Relaxed crystal structures

In2SbAs (P41212), relaxed in r2SCAN+rVV10:
{"group": "P4_12_12", "cell": {"a": 7.677, "c": 8.94}, "sites": [["As", "4a", 0.1827, 0.1827, 0], ["Sb", "4a", 0.8174, 0.8174, 0], ["In", "8b", 0.3338, 0.3139, 0.7624]]}

In2SbAs (P212121), relaxed in r2SCAN+rVV10:
{"group": "P2_12_12_1", "cell": {"a": 7.646, "b": 7.187, "c": 8.934}, "sites": [["As", "4a", 0.3729, 0.2456, 0.1243], ["Sb", "4a", 0.1371, 0.7468, 0.1259], ["In", "4a", 0.4857, 0.8961, 0.1365], ["In", "4a", 0.0356, 0.1242, 0.1136]]}

In2SbAs (Pna21), relaxed in r2SCAN+rVV10:
{"group": "Pna2_1", "cell": {"a": 15.484, "b": 7.4, "c": 8.917}, "sites": [["As", "4a", 0.085, 0.2028, 0], ["Sb", "4a", 0.0831, 0.2057, 0.5017], ["In", "4a", 0.0984, 0.8426, 0.0115], ["In", "4a", 0.0878, 0.823, 0.4902], ["As", "4a", 0.1688, 0.6985, 0.2518], ["Sb", "4a", 0.1722, 0.6984, 0.7498], ["In", "4a", 0.159, 0.3415, 0.2389], ["In", "4a", 0.1698, 0.3174, 0.7626]]}

In2SbAs (P212121), relaxed in r2SCAN+rVV10:
{"group": "P2_12_12_1", "cell": {"a": 7.759, "b": 7.616, "c": 8.92}, "sites": [["As", "4a", 0.4202, 0.1904, 0.1269], ["Sb", "4a", 0.406, 0.3112, 0.6341], ["In", "4a", 0.4229, 0.8397, 0.1457], ["In", "4a", 0.395, 0.6832, 0.627]]}
